Relaxed structures from a DFT study of acetic acid adsorbed on α-quartz SiO2(0001) with 9.7 geminal silanols per nm²

They can include metastable forms and reference structures, such as a clean host or a free molecule. Learned potentials proposed many of the starting structures, and made any amorphous part.

A slab (C2H32O86Si35), relaxed in r2SCAN+rVV10 with the first 56 atoms held:
155
Lattice="12.8783 0 0 -6.4392 11.153 0 0 0 30" pbc="T T F"
O 4.898 0.035 5
H 0.004 0.703 5.009
O 0.299 1.628 5
H 8.283 2.296 5.009
O 8.578 3.221 5
H 3.683 3.89 5.009
O 3.978 4.815 5
H -0.916 5.483 5.009
O -0.621 6.408 5
H 7.363 7.076 5.009
O 7.658 8.001 5
H 2.764 8.669 5.009
O 3.058 9.595 5
H -1.836 10.263 5.009
H 6.634 0.006 5.192
H 2.035 1.599 5.192
H 10.314 3.192 5.192
H 5.714 4.786 5.192
H 1.115 6.379 5.192
H -3.485 7.972 5.192
H 4.794 9.565 5.192
O 7.541 0.274 5.441
O 2.942 1.867 5.441
O -1.658 3.46 5.441
O 6.621 5.053 5.441
O 2.022 6.647 5.441
O -2.578 8.24 5.441
O 5.701 9.833 5.441
Si 4.106 0.968 6.098
Si -0.493 2.562 6.098
Si 7.786 4.155 6.098
Si 3.187 5.748 6.098
Si -1.413 7.341 6.098
Si 6.866 8.935 6.098
Si 2.267 10.528 6.098
O 9.677 0.513 6.697
O 5.077 2.107 6.697
O 0.478 3.7 6.697
O 8.757 5.293 6.697
O 4.157 6.887 6.697
O -0.442 8.48 6.697
O -5.042 10.073 6.697
O -0.869 1.538 7.291
O 7.41 3.131 7.291
O 2.81 4.724 7.291
O -1.789 6.317 7.291
O 6.49 7.911 7.291
O 1.891 9.504 7.291
O -2.709 11.097 7.291
Si 10.744 0.739 7.89
Si 6.144 2.333 7.89
Si 1.545 3.926 7.89
Si -3.054 5.519 7.89
Si 5.224 7.113 7.89
Si 0.625 8.706 7.89
Si -3.974 10.299 7.89
O 6.604 0.914 8.495
O 2.027 2.509 8.486
O 10.31 4.092 8.453
O 5.696 5.695 8.494
O 1.111 7.298 8.505
O -3.499 8.879 8.486
O 4.779 10.471 8.48
O 10.046 1.564 9.085
O 5.466 3.168 9.097
O 0.866 4.765 9.088
O 9.147 6.349 9.099
O 4.546 7.946 9.097
O -0.065 9.549 9.092
O -4.646 11.14 9.099
Si 1.753 1.484 9.705
Si 10.003 3.066 9.661
Si 5.412 4.66 9.703
Si 0.83 6.252 9.707
Si -3.77 7.846 9.698
Si 4.503 9.441 9.693
Si -0.101 11.038 9.713
O 8.534 3.304 10.281
O 4.91 0.113 10.436
O 0.298 1.714 10.369
O 3.954 4.857 10.364
O -0.636 6.461 10.35
O 7.654 8.063 10.368
O 3.05 9.643 10.367
O 7.493 0.118 10.822
O 2.895 1.721 10.826
O -1.766 3.292 10.804
O 6.536 4.889 10.846
O -2.632 8.078 10.823
O 5.643 9.684 10.812
O 1.957 6.465 10.851
Si 7.863 4.2 11.444
Si 4.17 1.045 11.539
Si -0.445 2.649 11.463
Si 3.247 5.755 11.51
Si -1.335 7.38 11.479
Si 6.936 8.996 11.476
Si 2.349 10.582 11.481
O 0.544 3.828 11.937
O 9.855 0.52 11.99
O 8.929 5.29 11.967
O 4.319 6.834 12.044
O -0.253 8.46 11.991
O -4.879 10.095 11.997
O 5.209 2.143 12.106
O 7.487 3.295 12.727
O 3.692 0.198 12.833
O -0.877 1.806 12.769
O 2.795 4.875 12.791
O -1.776 6.522 12.775
O 6.485 8.153 12.775
O 1.901 9.748 12.791
Si 1.471 4.057 13.247
Si 10.784 0.878 13.271
Si 6.237 2.465 13.319
Si -3.032 5.627 13.261
Si 5.259 7.239 13.3
Si 0.663 8.827 13.275
Si -3.913 10.324 13.275
O 1.828 2.613 13.837
O -3.045 9.065 13.816
O 6.906 1.173 14.031
O -2.309 4.378 13.987
O 6.043 6.032 14.034
O 1.408 7.596 14.01
O 5.104 10.784 13.969
H 6.514 0.277 14.095
H -3.468 8.228 14.105
H 10.165 3.506 14.167
H 5.69 5.137 14.232
H 1.011 6.712 14.171
H -1.234 9.514 14.211
H 4.698 9.917 14.165
H 8.905 1.537 14.289
O 9.855 1.744 14.308
H -0.301 4.825 14.347
O 0.648 5.031 14.282
H 7.977 6.377 14.259
O 8.939 6.537 14.275
H 3.384 7.963 14.283
O 4.339 8.15 14.304
O -0.281 9.726 14.274
H -5.767 11.061 14.339
O 5.531 3.448 14.411
O -4.83 10.867 14.516
H 2.436 2.423 14.572
H 4.856 3.029 14.99
O 3.708 2.009 15.712
H 2.479 0.023 15.906
C 3.999 1.055 16.434
O 3.229 0.003 16.566
H 5.914 0.235 16.739
C 5.266 0.975 17.216
H 5.77 1.937 17.229
H 5.063 0.624 18.226

A slab (C2H32O86Si35), relaxed in r2SCAN+rVV10 with the first 56 atoms held:
155
Lattice="12.8783 0 0 -6.4392 11.153 0 0 0 30" pbc="T T F"
O 4.898 0.035 5
H 0.004 0.703 5.009
O 0.299 1.628 5
H 8.283 2.296 5.009
O 8.578 3.221 5
H 3.683 3.89 5.009
O 3.978 4.815 5
H -0.916 5.483 5.009
O -0.621 6.408 5
H 7.363 7.076 5.009
O 7.658 8.001 5
H 2.764 8.669 5.009
O 3.058 9.595 5
H -1.836 10.263 5.009
H 6.634 0.006 5.192
H 2.035 1.599 5.192
H 10.314 3.192 5.192
H 5.714 4.786 5.192
H 1.115 6.379 5.192
H -3.485 7.972 5.192
H 4.794 9.565 5.192
O 7.541 0.274 5.441
O 2.942 1.867 5.441
O -1.658 3.46 5.441
O 6.621 5.053 5.441
O 2.022 6.647 5.441
O -2.578 8.24 5.441
O 5.701 9.833 5.441
Si 4.106 0.968 6.098
Si -0.493 2.562 6.098
Si 7.786 4.155 6.098
Si 3.187 5.748 6.098
Si -1.413 7.341 6.098
Si 6.866 8.935 6.098
Si 2.267 10.528 6.098
O 9.677 0.513 6.697
O 5.077 2.107 6.697
O 0.478 3.7 6.697
O 8.757 5.293 6.697
O 4.157 6.887 6.697
O -0.442 8.48 6.697
O -5.042 10.073 6.697
O -0.869 1.538 7.291
O 7.41 3.131 7.291
O 2.81 4.724 7.291
O -1.789 6.317 7.291
O 6.49 7.911 7.291
O 1.891 9.504 7.291
O -2.709 11.097 7.291
Si 10.744 0.739 7.89
Si 6.144 2.333 7.89
Si 1.545 3.926 7.89
Si -3.054 5.519 7.89
Si 5.224 7.113 7.89
Si 0.625 8.706 7.89
Si -3.974 10.299 7.89
O 6.615 0.913 8.487
O 2.018 2.507 8.488
O 10.297 4.1 8.488
O 5.711 5.694 8.476
O 1.097 7.287 8.484
O -3.503 8.88 8.488
O 4.775 10.471 8.486
O 10.059 1.571 9.092
O 5.468 3.17 9.095
O 0.869 4.762 9.097
O 9.143 6.353 9.094
O 4.546 7.943 9.098
O -0.059 9.543 9.094
O -4.652 11.136 9.095
Si 1.746 1.476 9.702
Si 10.015 3.065 9.697
Si 5.432 4.668 9.691
Si 0.829 6.257 9.7
Si -3.78 7.845 9.698
Si 4.502 9.439 9.698
Si -0.096 11.037 9.702
O 3.975 4.893 10.346
O 4.897 0.105 10.388
O 0.291 1.686 10.374
O 8.559 3.273 10.363
O -0.626 6.464 10.371
O 7.643 8.048 10.368
O 3.049 9.642 10.372
O 7.487 0.113 10.821
O 2.883 1.712 10.828
O -1.729 3.29 10.826
O 6.566 4.902 10.82
O 1.97 6.504 10.819
O -2.641 8.077 10.823
O 5.642 9.675 10.82
Si 4.182 1.037 11.502
Si -0.427 2.613 11.487
Si 7.861 4.211 11.483
Si 3.262 5.8 11.478
Si -1.338 7.4 11.482
Si 6.938 8.986 11.481
Si 2.343 10.58 11.485
O 9.854 0.518 11.992
O 5.234 2.139 12.026
O 0.618 3.721 12.007
O 8.942 5.299 11.982
O 4.323 6.881 12.029
O -0.273 8.499 11.989
O -4.864 10.077 11.983
O 2.8 4.919 12.742
O 3.728 0.188 12.801
O -0.863 1.772 12.797
O 7.42 3.38 12.794
O -1.777 6.565 12.796
O 6.489 8.159 12.794
O 1.896 9.746 12.797
Si 10.762 0.876 13.286
Si 6.175 2.478 13.306
Si 1.576 4.03 13.281
Si -3.027 5.654 13.276
Si 5.249 7.254 13.308
Si 0.643 8.848 13.279
Si -3.955 10.426 13.279
O 6.947 1.21 13.961
O 2.283 2.766 13.983
O -2.273 4.406 13.982
O 6.023 6.025 14.022
O 1.378 7.588 13.987
O -3.207 9.175 13.984
O 5.055 10.782 14.01
H 0.957 6.725 14.146
H 6.525 0.358 14.184
H 1.867 1.9 14.163
H 10.196 3.537 14.17
H -0.338 4.731 14.218
H -3.618 8.309 14.176
H 4.65 9.906 14.181
O 1.549 0.148 14.298
H 8.882 1.594 14.266
O 9.838 1.783 14.288
O 0.62 4.898 14.321
H 7.968 6.347 14.276
O 8.925 6.539 14.292
H 3.384 7.941 14.308
O 4.329 8.171 14.308
H -1.229 9.549 14.287
O -0.273 9.736 14.302
H -5.845 11.108 14.274
H 4.343 3.23 14.391
O 5.307 3.34 14.377
H 5.549 5.243 14.361
O 3.419 5.374 15.46
H 1.221 5.229 16.033
C 2.939 5.829 16.48
O 1.65 5.676 16.794
H 4.756 6.558 17.308
H 3.383 7.679 17.396
C 3.688 6.635 17.49
H 3.438 6.314 18.5

A slab (C2H32O86Si35), relaxed in r2SCAN+rVV10 with the first 56 atoms held:
155
Lattice="12.8783 0 0 -6.4392 11.153 0 0 0 30" pbc="T T F"
O 4.898 0.035 5
H 0.004 0.703 5.009
O 0.299 1.628 5
H 8.283 2.296 5.009
O 8.578 3.221 5
H 3.683 3.89 5.009
O 3.978 4.815 5
H -0.916 5.483 5.009
O -0.621 6.408 5
H 7.363 7.076 5.009
O 7.658 8.001 5
H 2.764 8.669 5.009
O 3.058 9.595 5
H -1.836 10.263 5.009
H 6.634 0.006 5.192
H 2.035 1.599 5.192
H 10.314 3.192 5.192
H 5.714 4.786 5.192
H 1.115 6.379 5.192
H -3.485 7.972 5.192
H 4.794 9.565 5.192
O 7.541 0.274 5.441
O 2.942 1.867 5.441
O -1.658 3.46 5.441
O 6.621 5.053 5.441
O 2.022 6.647 5.441
O -2.578 8.24 5.441
O 5.701 9.833 5.441
Si 4.106 0.968 6.098
Si -0.493 2.562 6.098
Si 7.786 4.155 6.098
Si 3.187 5.748 6.098
Si -1.413 7.341 6.098
Si 6.866 8.935 6.098
Si 2.267 10.528 6.098
O 9.677 0.513 6.697
O 5.077 2.107 6.697
O 0.478 3.7 6.697
O 8.757 5.293 6.697
O 4.157 6.887 6.697
O -0.442 8.48 6.697
O -5.042 10.073 6.697
O -0.869 1.538 7.291
O 7.41 3.131 7.291
O 2.81 4.724 7.291
O -1.789 6.317 7.291
O 6.49 7.911 7.291
O 1.891 9.504 7.291
O -2.709 11.097 7.291
Si 10.744 0.739 7.89
Si 6.144 2.333 7.89
Si 1.545 3.926 7.89
Si -3.054 5.519 7.89
Si 5.224 7.113 7.89
Si 0.625 8.706 7.89
Si -3.974 10.299 7.89
O 6.623 0.911 8.471
O 2.026 2.512 8.493
O 10.313 4.097 8.467
O 5.679 5.688 8.488
O 1.1 7.294 8.505
O -3.51 8.875 8.483
O 4.78 10.475 8.489
O 10.053 1.571 9.087
O 5.467 3.161 9.101
O 0.857 4.765 9.089
O 9.152 6.348 9.1
O 4.544 7.947 9.094
O -0.059 9.548 9.092
O -4.638 11.14 9.101
Si 1.76 1.481 9.709
Si 10.016 3.069 9.676
Si 5.41 4.656 9.702
Si 0.823 6.252 9.711
Si -3.775 7.844 9.698
Si 4.503 9.44 9.698
Si -0.088 11.044 9.692
O 8.555 3.305 10.316
O 4.91 0.127 10.379
O 0.3 1.689 10.374
O 3.957 4.84 10.383
O -0.629 6.471 10.387
O 7.643 8.032 10.364
O 3.051 9.647 10.372
O 7.5 0.133 10.803
O 2.894 1.725 10.84
O -1.738 3.289 10.814
O 6.55 4.908 10.821
O 1.958 6.458 10.845
O -2.634 8.095 10.817
O 5.645 9.665 10.82
Si 7.867 4.23 11.449
Si 4.201 1.048 11.506
Si -0.433 2.621 11.473
Si 3.245 5.754 11.513
Si -1.337 7.417 11.493
Si 6.936 8.965 11.479
Si 2.35 10.6 11.476
O 9.869 0.534 11.974
O 0.608 3.743 11.974
O 8.934 5.33 11.951
O 4.314 6.843 12.03
O -0.271 8.51 12.008
O -4.859 10.046 11.981
O 5.253 2.136 12.058
O 3.731 0.173 12.779
O -0.858 1.789 12.791
O 7.465 3.374 12.753
O 2.786 4.902 12.813
O -1.806 6.594 12.804
O 6.48 8.132 12.787
O 1.897 9.782 12.792
Si 10.771 0.882 13.276
Si 6.245 2.47 13.305
Si 1.459 4.115 13.299
Si -3.057 5.678 13.263
Si 5.237 7.233 13.302
Si 0.654 8.877 13.292
Si -3.957 10.432 13.269
O 7.008 1.19 13.939
H 1.684 1.915 14.047
O -2.32 4.427 13.977
O 5.991 6.006 14.037
O 1.412 7.639 14.003
O -3.247 9.204 14.045
O 5.077 10.78 13.978
O 1.528 0.196 14.238
H 6.556 0.367 14.212
O 1.923 2.855 14.196
H 10.158 3.554 14.162
O 0.57 5.134 14.221
H 5.61 5.128 14.249
H 0.99 6.767 14.169
H -3.644 8.319 14.179
H 4.667 9.912 14.168
H -5.862 11.128 14.23
H 8.893 1.565 14.274
O 9.848 1.77 14.29
H -0.379 4.92 14.272
H 7.933 6.362 14.266
O 8.886 6.566 14.269
H 3.36 7.973 14.276
O 4.318 8.153 14.297
H -1.219 9.604 14.3
O -0.26 9.761 14.319
O 5.447 3.374 14.399
H 4.83 2.834 14.94
O 4.261 1.324 15.658
H 2.309 2.53 15.951
C 3.421 1.122 16.521
O 2.382 1.923 16.721
H -3.685 10.349 17.017
C -3 11.093 17.43
H -2.001 10.668 17.469
H 3.081 0.205 18.423

A slab (C2H32O86Si35), relaxed in r2SCAN+rVV10 with the first 56 atoms held:
155
Lattice="12.8783 0 0 -6.4392 11.153 0 0 0 30" pbc="T T F"
O 4.898 0.035 5
H 0.004 0.703 5.009
O 0.299 1.628 5
H 8.283 2.296 5.009
O 8.578 3.221 5
H 3.683 3.89 5.009
O 3.978 4.815 5
H -0.916 5.483 5.009
O -0.621 6.408 5
H 7.363 7.076 5.009
O 7.658 8.001 5
H 2.764 8.669 5.009
O 3.058 9.595 5
H -1.836 10.263 5.009
H 6.634 0.006 5.192
H 2.035 1.599 5.192
H 10.314 3.192 5.192
H 5.714 4.786 5.192
H 1.115 6.379 5.192
H -3.485 7.972 5.192
H 4.794 9.565 5.192
O 7.541 0.274 5.441
O 2.942 1.867 5.441
O -1.658 3.46 5.441
O 6.621 5.053 5.441
O 2.022 6.647 5.441
O -2.578 8.24 5.441
O 5.701 9.833 5.441
Si 4.106 0.968 6.098
Si -0.493 2.562 6.098
Si 7.786 4.155 6.098
Si 3.187 5.748 6.098
Si -1.413 7.341 6.098
Si 6.866 8.935 6.098
Si 2.267 10.528 6.098
O 9.677 0.513 6.697
O 5.077 2.107 6.697
O 0.478 3.7 6.697
O 8.757 5.293 6.697
O 4.157 6.887 6.697
O -0.442 8.48 6.697
O -5.042 10.073 6.697
O -0.869 1.538 7.291
O 7.41 3.131 7.291
O 2.81 4.724 7.291
O -1.789 6.317 7.291
O 6.49 7.911 7.291
O 1.891 9.504 7.291
O -2.709 11.097 7.291
Si 10.744 0.739 7.89
Si 6.144 2.333 7.89
Si 1.545 3.926 7.89
Si -3.054 5.519 7.89
Si 5.224 7.113 7.89
Si 0.625 8.706 7.89
Si -3.974 10.299 7.89
O 6.615 0.913 8.487
O 2.018 2.507 8.488
O 10.297 4.1 8.488
O 5.713 5.694 8.474
O 1.096 7.286 8.483
O -3.502 8.88 8.488
O 4.776 10.471 8.486
O 10.06 1.571 9.093
O 5.468 3.17 9.095
O 0.87 4.762 9.098
O 9.143 6.353 9.094
O 4.545 7.943 9.098
O -0.058 9.542 9.094
O -4.651 11.136 9.096
Si 1.747 1.476 9.702
Si 10.015 3.065 9.697
Si 5.433 4.668 9.69
Si 0.828 6.257 9.699
Si -3.779 7.846 9.697
Si 4.502 9.439 9.698
Si -0.096 11.036 9.701
O 3.976 4.896 10.342
O 4.896 0.103 10.386
O 0.292 1.686 10.375
O 8.559 3.273 10.363
O -0.627 6.463 10.371
O 7.644 8.05 10.367
O 3.048 9.643 10.37
O 7.487 0.114 10.82
O 2.884 1.713 10.827
O -1.729 3.29 10.827
O 6.566 4.902 10.819
O 1.969 6.505 10.818
O -2.641 8.078 10.823
O 5.642 9.675 10.82
Si 4.183 1.036 11.499
Si -0.428 2.612 11.488
Si 7.861 4.21 11.482
Si 3.263 5.803 11.474
Si -1.338 7.399 11.481
Si 6.938 8.987 11.48
Si 2.343 10.58 11.485
O 9.854 0.516 11.992
O 5.237 2.137 12.023
O 0.616 3.72 12.011
O 8.943 5.298 11.982
O 4.323 6.884 12.028
O -0.273 8.497 11.989
O -4.866 10.078 11.982
O 2.802 4.918 12.734
O 3.729 0.189 12.8
O -0.864 1.77 12.797
O 7.42 3.379 12.794
O -1.777 6.564 12.796
O 6.492 8.156 12.792
O 1.896 9.745 12.796
Si 10.762 0.873 13.287
Si 6.18 2.471 13.303
Si 1.578 4.034 13.28
Si -3.027 5.654 13.276
Si 5.251 7.252 13.306
Si 0.643 8.846 13.28
Si -3.956 10.429 13.278
O 6.956 1.203 13.953
O 2.284 2.774 13.994
O -2.273 4.406 13.984
O 6.025 6.015 14.009
O 1.376 7.589 13.991
O -3.211 9.178 13.985
O 5.056 10.78 14.01
H 6.535 0.351 14.178
H 1.871 1.904 14.164
H 10.196 3.536 14.17
H -0.333 4.737 14.223
H 0.962 6.723 14.15
H -3.621 8.311 14.174
H 4.652 9.905 14.185
O 1.549 0.156 14.294
H 8.883 1.591 14.265
O 9.839 1.781 14.288
O 0.626 4.904 14.324
H 7.967 6.347 14.272
O 8.923 6.539 14.291
H 3.401 7.922 14.348
O 4.341 8.168 14.314
H -1.229 9.553 14.283
O -0.274 9.738 14.299
H -5.844 11.115 14.274
H 4.342 3.218 14.375
O 5.307 3.318 14.382
H 5.545 5.244 14.361
O 3.436 5.358 15.439
H 1.254 5.096 16.033
C 3.004 5.515 16.564
O 1.717 5.334 16.867
H 4.868 6.004 17.461
C 3.823 5.932 17.743
H 3.467 6.898 18.105
H 3.694 5.218 18.557

A slab (H28O84Si35), relaxed in r2SCAN+rVV10 with the first 56 atoms held:
147
Lattice="12.8783 0 0 -6.4392 11.153 0 0 0 26" pbc="T T F"
O 4.898 0.035 5
H 0.004 0.703 5.009
O 0.299 1.628 5
H 8.283 2.296 5.009
O 8.578 3.221 5
H 3.683 3.89 5.009
O 3.978 4.815 5
H -0.916 5.483 5.009
O -0.621 6.408 5
H 7.363 7.076 5.009
O 7.658 8.001 5
H 2.764 8.669 5.009
O 3.058 9.595 5
H -1.836 10.263 5.009
H 6.634 0.006 5.192
H 2.035 1.599 5.192
H 10.314 3.192 5.192
H 5.714 4.786 5.192
H 1.115 6.379 5.192
H -3.485 7.972 5.192
H 4.794 9.565 5.192
O 7.541 0.274 5.441
O 2.942 1.867 5.441
O -1.658 3.46 5.441
O 6.621 5.053 5.441
O 2.022 6.647 5.441
O -2.578 8.24 5.441
O 5.701 9.833 5.441
Si 4.106 0.968 6.098
Si -0.493 2.562 6.098
Si 7.786 4.155 6.098
Si 3.187 5.748 6.098
Si -1.413 7.341 6.098
Si 6.866 8.935 6.098
Si 2.267 10.528 6.098
O 9.677 0.513 6.697
O 5.077 2.107 6.697
O 0.478 3.7 6.697
O 8.757 5.293 6.697
O 4.157 6.887 6.697
O -0.442 8.48 6.697
O -5.042 10.073 6.697
O -0.869 1.538 7.291
O 7.41 3.131 7.291
O 2.81 4.724 7.291
O -1.789 6.317 7.291
O 6.49 7.911 7.291
O 1.891 9.504 7.291
O -2.709 11.097 7.291
Si 10.744 0.739 7.89
Si 6.144 2.333 7.89
Si 1.545 3.926 7.89
Si -3.054 5.519 7.89
Si 5.224 7.113 7.89
Si 0.625 8.706 7.89
Si -3.974 10.299 7.89
O 6.616 0.913 8.485
O 2.017 2.506 8.485
O 10.296 4.099 8.485
O 5.696 5.693 8.485
O 1.097 7.286 8.485
O -3.502 8.879 8.484
O 4.778 10.472 8.485
O 10.066 1.574 9.096
O 5.466 3.168 9.096
O 0.867 4.761 9.095
O 9.146 6.354 9.096
O 4.546 7.948 9.096
O -0.053 9.541 9.096
O -4.652 11.134 9.096
Si 1.748 1.475 9.7
Si 10.028 3.068 9.699
Si 5.428 4.662 9.699
Si 0.829 6.255 9.699
Si -3.771 7.848 9.699
Si 4.508 9.442 9.7
Si -0.091 11.035 9.699
O 4.896 0.09 10.377
O 0.297 1.682 10.378
O 8.576 3.276 10.377
O 3.977 4.87 10.377
O -0.622 6.463 10.377
O 7.656 8.056 10.377
O 3.057 9.65 10.377
O 7.491 0.12 10.817
O 2.892 1.713 10.817
O -1.707 3.306 10.817
O 6.572 4.9 10.816
O 1.973 6.494 10.816
O -2.627 8.087 10.816
O 5.652 9.68 10.817
Si 4.19 1.033 11.485
Si -0.409 2.626 11.485
Si 7.87 4.22 11.485
Si 3.27 5.813 11.485
Si -1.329 7.407 11.485
Si 6.95 8.999 11.485
Si 2.35 10.594 11.485
O 9.859 0.536 11.988
O 5.26 2.128 11.987
O 0.66 3.722 11.988
O 8.939 5.315 11.988
O 4.34 6.909 11.988
O -0.26 8.504 11.987
O -4.859 10.095 11.988
O 3.739 0.207 12.799
O -0.861 1.801 12.8
O 7.419 3.394 12.799
O 2.819 4.988 12.799
O -1.781 6.581 12.799
O 6.498 8.174 12.799
O 1.9 9.767 12.799
Si 10.767 0.895 13.283
Si 6.169 2.487 13.283
Si 1.569 4.081 13.283
Si -3.03 5.675 13.283
Si 5.249 7.267 13.283
Si 0.649 8.861 13.282
Si -3.95 10.454 13.283
O 6.909 1.238 13.995
O 2.309 2.832 13.997
O -2.29 4.425 13.995
O 5.989 6.017 13.995
O 1.389 7.611 13.995
O -3.21 9.204 13.995
O 5.067 10.798 13.995
H 6.5 0.369 14.183
H 1.9 1.964 14.184
H 10.18 3.557 14.183
H 5.58 5.149 14.184
H 0.98 6.742 14.182
H -3.619 8.335 14.183
H 4.658 9.93 14.184
H 0.611 0.003 14.284
O 1.564 0.2 14.288
H 8.888 1.597 14.283
O 9.842 1.793 14.289
H 4.29 3.189 14.284
O 5.244 3.386 14.289
H -0.31 4.784 14.282
O 0.643 4.98 14.288
H 7.969 6.376 14.283
O 8.923 6.573 14.289
H 3.37 7.968 14.283
O 4.323 8.165 14.289
H -1.229 9.565 14.283
O -0.275 9.76 14.289
